Relaxed structures from a DFT study of SiCl4 adsorbed on α-cristobalite SiO2(101) with 4.9 NH2 per nm²

They can include metastable forms and reference structures, such as a clean host or a free molecule. Learned potentials proposed many of the starting structures, and made any amorphous part.

A slab (Cl4H24N8O56Si33), relaxed in r2SCAN+rVV10 with the first 40 atoms held:
125
Lattice="12.8567 0 0 -2.0524 12.6918 0 0 0 30" pbc="T T F"
H 7.08 2.814 5
H 3.353 5.987 5
H -0.375 9.16 5
H 8.755 12.333 5
H 1.73 0.184 5.474
H 10.859 3.357 5.474
H 7.132 6.53 5.474
H 3.405 9.703 5.474
O 5.86 1.102 6.332
O 2.133 4.275 6.332
O 11.262 7.448 6.332
O 7.535 10.621 6.332
Si 6.589 2.542 6.355
Si 2.862 5.715 6.355
Si -0.866 8.888 6.355
Si 8.264 12.061 6.355
Si 2.254 0.294 6.843
O 9.267 0.518 6.773
Si 11.383 3.467 6.843
O 5.539 3.691 6.773
Si 7.656 6.64 6.843
O 1.812 6.864 6.773
Si 3.929 9.813 6.843
O 10.941 10.037 6.773
O 0 2.816 6.898
O 9.129 5.989 6.898
O 5.402 9.162 6.898
O 1.675 12.335 6.898
Si 5.232 0.017 7.345
O 2.383 1.84 7.29
Si 1.505 3.19 7.345
O 11.512 5.013 7.29
Si 10.634 6.363 7.345
O 7.785 8.186 7.29
Si 6.907 9.536 7.345
O 4.058 11.358 7.29
O 7.806 2.577 7.414
O 4.078 5.75 7.414
O 0.351 8.923 7.414
O 9.48 12.096 7.414
Si 9.104 1.72 7.849
Si 5.374 4.891 7.85
Si 10.78 11.24 7.849
O 10.408 2.673 7.866
O 6.681 5.842 7.865
Si 1.651 8.065 7.853
O 2.954 9.021 7.865
O -0.773 12.193 7.864
O 5.264 0.659 8.819
O 1.541 3.814 8.83
O 10.647 6.976 8.841
O 6.952 10.174 8.827
O 8.895 1.147 9.345
O 5.142 4.32 9.341
O 10.588 10.67 9.346
O 1.469 7.501 9.358
Si 4.629 0.427 10.277
O 0.126 2.195 10.341
Si 0.934 3.595 10.306
Si 10.064 6.726 10.323
O 5.63 8.43 10.262
Si 6.346 9.878 10.287
O 1.79 11.707 10.297
O 9.285 5.31 10.358
O 3.634 1.637 10.629
O -0.064 4.819 10.637
O 5.276 11.042 10.648
O 9.049 7.92 10.714
Si 5.728 4.47 10.841
Si 9.463 1.293 10.852
O 7.197 3.809 10.911
Si 2.008 7.689 10.873
Si -1.727 10.864 10.858
O 10.933 0.652 10.969
O 3.485 7.06 11.048
O -0.259 10.211 11.023
O 9.559 2.835 11.327
O 5.864 6.023 11.276
O 2.115 9.247 11.292
O -1.599 12.417 11.283
O 5.845 0.419 11.35
Si 12.443 1.09 11.396
O 2.121 3.605 11.402
Si 8.696 4.205 11.389
O 11.257 6.763 11.411
Si 5.027 7.41 11.374
O 7.512 9.936 11.401
Si 1.267 10.623 11.385
Si 5.092 12.241 11.712
O 8.451 0.471 11.821
Si 3.431 2.741 11.812
Si -0.275 5.92 11.814
Si 8.834 9.092 11.812
O 10.106 10.094 11.842
O 4.743 3.694 11.863
O 1.013 6.904 11.877
N 5.174 8.178 12.903
N 1.563 11.302 12.927
N -0.232 1.736 12.96
N 8.823 4.828 12.976
H -0.417 2.726 13.09
H 1.299 12.276 13.072
H 8.32 5.691 13.15
H 4.957 10.437 13.191
N 3.179 1.987 13.309
N -0.516 5.178 13.323
H 6.12 8.175 13.278
N 8.533 8.372 13.336
H 3.662 11.42 13.285
N 4.7 11.434 13.259
H 2.226 1.932 13.642
H 11.385 5.1 13.646
H 4.536 7.875 13.627
H 12.267 1.21 13.745
H 8.623 4.176 13.724
H 9.272 7.769 13.677
H 1.324 10.76 13.747
H 3.853 2.063 14.054
H 0.127 5.336 14.081
H 8.28 9.015 14.077
Cl 6.588 1.261 14.477
Cl 7.233 11.457 14.488
Si 5.297 12.071 15.037
Cl 4.006 10.626 15.839
Cl 7.985 0.082 16.942

A slab (Cl4H24N8O56Si33), relaxed in r2SCAN+rVV10 with the first 40 atoms held:
125
Lattice="12.8567 0 0 -2.0524 12.6918 0 0 0 30" pbc="T T F"
H 7.08 2.814 5
H 3.353 5.987 5
H -0.375 9.16 5
H 8.755 12.333 5
H 1.73 0.184 5.474
H 10.859 3.357 5.474
H 7.132 6.53 5.474
H 3.405 9.703 5.474
O 5.86 1.102 6.332
O 2.133 4.275 6.332
O 11.262 7.448 6.332
O 7.535 10.621 6.332
Si 6.589 2.542 6.355
Si 2.862 5.715 6.355
Si -0.866 8.888 6.355
Si 8.264 12.061 6.355
Si 2.254 0.294 6.843
O 9.267 0.518 6.773
Si 11.383 3.467 6.843
O 5.539 3.691 6.773
Si 7.656 6.64 6.843
O 1.812 6.864 6.773
Si 3.929 9.813 6.843
O 10.941 10.037 6.773
O 0 2.816 6.898
O 9.129 5.989 6.898
O 5.402 9.162 6.898
O 1.675 12.335 6.898
Si 5.232 0.017 7.345
O 2.383 1.84 7.29
Si 1.505 3.19 7.345
O 11.512 5.013 7.29
Si 10.634 6.363 7.345
O 7.785 8.186 7.29
Si 6.907 9.536 7.345
O 4.058 11.358 7.29
O 7.806 2.577 7.414
O 4.078 5.75 7.414
O 0.351 8.923 7.414
O 9.48 12.096 7.414
Si 10.779 11.24 7.848
Si 9.104 1.718 7.851
O 10.408 2.673 7.866
Si 5.374 4.892 7.85
O 6.681 5.844 7.866
Si 1.649 8.065 7.851
O 2.954 9.018 7.865
O -0.773 12.193 7.864
O 5.268 0.652 8.825
O 1.541 3.829 8.823
O 10.66 6.993 8.83
O 6.945 10.163 8.829
O 8.904 1.147 9.35
O 5.154 4.326 9.347
O 10.58 10.675 9.346
O 1.447 7.497 9.351
Si 4.669 0.41 10.299
O 0.172 2.157 10.312
Si 0.941 3.581 10.295
O 9.286 5.33 10.326
Si 10.062 6.75 10.305
O 5.569 8.503 10.332
Si 6.337 9.927 10.3
O 1.848 11.679 10.325
O 3.64 1.604 10.645
O -0.089 4.773 10.649
O 5.311 11.125 10.637
O 9.037 7.938 10.678
Si 9.471 1.305 10.856
O 7.203 3.83 10.94
Si 5.729 4.48 10.85
Si 2.014 7.659 10.858
Si -1.709 10.836 10.852
O 10.948 0.672 10.981
O 3.487 7.012 10.979
O -0.234 10.194 10.972
O 9.573 2.858 11.305
O 5.85 6.029 11.307
O 2.123 9.209 11.309
O -1.604 12.385 11.311
O 5.869 0.436 11.381
Si 12.47 1.08 11.386
O 2.137 3.603 11.381
Si 8.717 4.229 11.367
O 11.259 6.767 11.391
Si 5.007 7.413 11.39
O 7.528 9.955 11.393
Si 1.285 10.594 11.387
Si 3.439 2.732 11.799
Si -0.284 5.906 11.798
Si 8.836 9.095 11.808
O 10.154 10.032 11.839
Si 5.115 12.25 11.795
O 8.482 0.508 11.864
O 4.748 3.688 11.868
O 1.021 6.865 11.864
N -0.169 1.768 12.933
N 8.892 4.877 12.944
N 1.497 11.258 12.946
H -0.322 2.769 13.031
N 5.217 8.07 12.953
H 8.52 5.811 13.072
H 5.043 9.065 13.074
H 1.292 12.246 13.07
N 3.185 1.995 13.314
N -0.531 5.176 13.319
N 4.86 11.51 13.308
N 8.555 8.509 13.375
H 2.213 1.893 13.585
H 11.359 5.075 13.603
H 7.61 8.226 13.603
H 3.889 11.422 13.585
H 12.29 1.286 13.727
H 8.589 4.291 13.71
H 4.832 7.559 13.735
H 1.149 10.736 13.737
H 9.261 8.024 13.902
H 3.765 2.255 14.095
H 0.063 5.427 14.093
H 5.457 11.74 14.086
Cl 8.398 11.95 14.099
Cl 11.166 10.282 14.948
Si 9.485 11.183 15.615
Cl 8.376 9.88 16.698
Cl 12.095 0.029 16.824

A slab (Cl4H24N8O56Si33), relaxed in r2SCAN+rVV10 with the first 40 atoms held:
125
Lattice="12.8567 0 0 -2.0524 12.6918 0 0 0 30" pbc="T T F"
H 7.08 2.814 5
H 3.353 5.987 5
H -0.375 9.16 5
H 8.755 12.333 5
H 1.73 0.184 5.474
H 10.859 3.357 5.474
H 7.132 6.53 5.474
H 3.405 9.703 5.474
O 5.86 1.102 6.332
O 2.133 4.275 6.332
O 11.262 7.448 6.332
O 7.535 10.621 6.332
Si 6.589 2.542 6.355
Si 2.862 5.715 6.355
Si -0.866 8.888 6.355
Si 8.264 12.061 6.355
Si 2.254 0.294 6.843
O 9.267 0.518 6.773
Si 11.383 3.467 6.843
O 5.539 3.691 6.773
Si 7.656 6.64 6.843
O 1.812 6.864 6.773
Si 3.929 9.813 6.843
O 10.941 10.037 6.773
O 0 2.816 6.898
O 9.129 5.989 6.898
O 5.402 9.162 6.898
O 1.675 12.335 6.898
Si 5.232 0.017 7.345
O 2.383 1.84 7.29
Si 1.505 3.19 7.345
O 11.512 5.013 7.29
Si 10.634 6.363 7.345
O 7.785 8.186 7.29
Si 6.907 9.536 7.345
O 4.058 11.358 7.29
O 7.806 2.577 7.414
O 4.078 5.75 7.414
O 0.351 8.923 7.414
O 9.48 12.096 7.414
Si 9.104 1.72 7.849
Si 5.374 4.891 7.85
Si 10.78 11.24 7.849
O 10.408 2.673 7.866
O 6.681 5.842 7.865
Si 1.651 8.065 7.853
O 2.954 9.021 7.865
O -0.773 12.193 7.864
O 5.264 0.66 8.819
O 1.542 3.816 8.83
O 10.648 6.976 8.841
O 6.953 10.174 8.827
O 8.895 1.147 9.345
O 5.142 4.321 9.341
O 10.589 10.671 9.346
O 1.471 7.501 9.358
Si 4.63 0.43 10.276
O 0.125 2.199 10.34
Si 0.935 3.599 10.306
Si 10.065 6.729 10.323
O 5.63 8.432 10.26
Si 6.347 9.879 10.286
O 1.79 11.71 10.297
O 9.285 5.313 10.359
O 3.635 1.64 10.629
O -0.062 4.823 10.637
O 5.278 11.043 10.647
O 9.051 7.924 10.713
Si 5.728 4.472 10.842
Si 9.464 1.294 10.852
O 7.197 3.812 10.911
Si 2.01 7.692 10.873
Si -1.725 10.868 10.858
O 10.934 0.654 10.969
O -0.259 10.214 11.024
O 3.486 7.064 11.052
O 5.846 0.421 11.349
O 9.559 2.837 11.326
O 5.863 6.026 11.277
O 2.117 9.251 11.29
O -1.597 12.422 11.28
Si 12.443 1.094 11.396
O 2.122 3.608 11.401
Si 8.697 4.207 11.39
O 11.258 6.766 11.412
Si 5.029 7.414 11.375
O 7.512 9.935 11.402
Si 1.267 10.626 11.385
Si 5.093 12.242 11.712
O 8.452 0.471 11.822
Si 3.432 2.744 11.812
Si -0.273 5.924 11.814
Si 8.837 9.095 11.811
O 10.106 10.101 11.841
O 4.743 3.697 11.864
O 1.013 6.909 11.878
N 5.184 8.184 12.901
N 1.565 11.304 12.927
N -0.23 1.739 12.959
N 8.825 4.828 12.977
H -0.413 2.73 13.089
H 1.301 12.278 13.073
H 8.322 5.69 13.154
H 4.955 10.439 13.19
N 3.179 1.989 13.308
N -0.512 5.182 13.324
H 6.134 8.188 13.267
N 8.544 8.371 13.334
H 3.661 11.423 13.282
N 4.699 11.436 13.258
H 2.225 1.935 13.642
H 11.389 5.102 13.647
H 4.558 7.876 13.634
H 12.27 1.214 13.744
H 8.627 4.174 13.725
H 9.285 7.763 13.663
H 1.328 10.762 13.747
H 3.852 2.068 14.054
H 0.13 5.346 14.082
H 8.306 9.012 14.082
Cl 6.593 1.265 14.474
Cl 7.23 11.448 14.489
Si 5.297 12.073 15.035
Cl 3.997 10.638 15.841
Cl 7.989 0.086 16.939

A slab (Cl4H24N8O56Si33), relaxed in r2SCAN+rVV10 with the first 40 atoms held:
125
Lattice="12.8567 0 0 -2.0524 12.6918 0 0 0 30" pbc="T T F"
H 7.08 2.814 5
H 3.353 5.987 5
H -0.375 9.16 5
H 8.755 12.333 5
H 1.73 0.184 5.474
H 10.859 3.357 5.474
H 7.132 6.53 5.474
H 3.405 9.703 5.474
O 5.86 1.102 6.332
O 2.133 4.275 6.332
O 11.262 7.448 6.332
O 7.535 10.621 6.332
Si 6.589 2.542 6.355
Si 2.862 5.715 6.355
Si -0.866 8.888 6.355
Si 8.264 12.061 6.355
Si 2.254 0.294 6.843
O 9.267 0.518 6.773
Si 11.383 3.467 6.843
O 5.539 3.691 6.773
Si 7.656 6.64 6.843
O 1.812 6.864 6.773
Si 3.929 9.813 6.843
O 10.941 10.037 6.773
O 0 2.816 6.898
O 9.129 5.989 6.898
O 5.402 9.162 6.898
O 1.675 12.335 6.898
Si 5.232 0.017 7.345
O 2.383 1.84 7.29
Si 1.505 3.19 7.345
O 11.512 5.013 7.29
Si 10.634 6.363 7.345
O 7.785 8.186 7.29
Si 6.907 9.536 7.345
O 4.058 11.358 7.29
O 7.806 2.577 7.414
O 4.078 5.75 7.414
O 0.351 8.923 7.414
O 9.48 12.096 7.414
Si 9.105 1.72 7.851
O 10.409 2.673 7.865
Si 5.376 4.892 7.851
O 6.681 5.845 7.866
Si 1.648 8.065 7.852
O 2.954 9.017 7.865
Si 10.778 11.238 7.851
O -0.774 12.191 7.865
O 5.266 0.646 8.829
O 1.535 3.826 8.824
O 10.667 7.002 8.823
O 6.945 10.168 8.825
O 8.904 1.162 9.353
O 5.172 4.326 9.352
O 1.438 7.502 9.352
O 10.571 10.672 9.351
Si 4.653 0.412 10.299
O 0.152 2.176 10.329
Si 0.929 3.595 10.296
O 9.291 5.34 10.316
Si 10.06 6.764 10.293
O 5.551 8.518 10.321
Si 6.331 9.936 10.293
O 1.817 11.69 10.325
O 3.636 1.619 10.638
O -0.094 4.795 10.637
O 9.033 7.96 10.64
O 5.31 11.139 10.624
Si 9.458 1.328 10.864
Si 5.731 4.499 10.86
Si 1.999 7.669 10.86
Si -1.726 10.84 10.86
O 10.933 0.689 10.998
O 7.205 3.861 10.994
O 3.473 7.025 10.978
O -0.254 10.193 10.987
O 9.557 2.877 11.323
O 5.834 6.05 11.304
O 2.109 9.22 11.306
O -1.615 12.392 11.301
O 5.841 0.423 11.396
Si 12.458 1.085 11.392
O 2.13 3.619 11.377
Si 8.728 4.268 11.393
O 11.254 6.787 11.382
Si 4.991 7.431 11.383
O 7.522 9.955 11.386
Si 1.265 10.602 11.391
Si 3.43 2.745 11.792
Si -0.297 5.918 11.795
Si 8.832 9.089 11.793
Si 5.105 12.254 11.789
O 8.461 0.523 11.854
O 4.74 3.701 11.868
O 1.008 6.878 11.871
O 10.134 10.052 11.867
N 8.948 4.964 12.937
N 5.203 8.094 12.944
N 1.477 11.268 12.948
N -0.164 1.741 12.951
H 8.81 5.969 13.025
H -0.377 2.726 13.09
H 4.982 9.08 13.062
H 1.292 12.261 13.069
N 3.17 2.002 13.304
N -0.55 5.172 13.307
N 8.585 8.346 13.308
N 4.86 11.516 13.302
H 2.191 1.903 13.555
H 11.332 5.071 13.574
H 7.612 8.24 13.576
H 3.908 11.461 13.642
H 12.378 1.205 13.746
H 8.53 4.501 13.73
H 4.848 7.567 13.729
H 1.118 10.752 13.738
H 5.542 11.584 14.038
H 3.729 2.28 14.095
Cl 6.646 2.471 14.093
H 0.021 5.446 14.09
H 9.156 8.624 14.09
Cl 9.522 1.079 14.977
Si 7.781 1.864 15.642
Cl 6.784 0.474 16.727
Cl 8.194 3.462 16.821
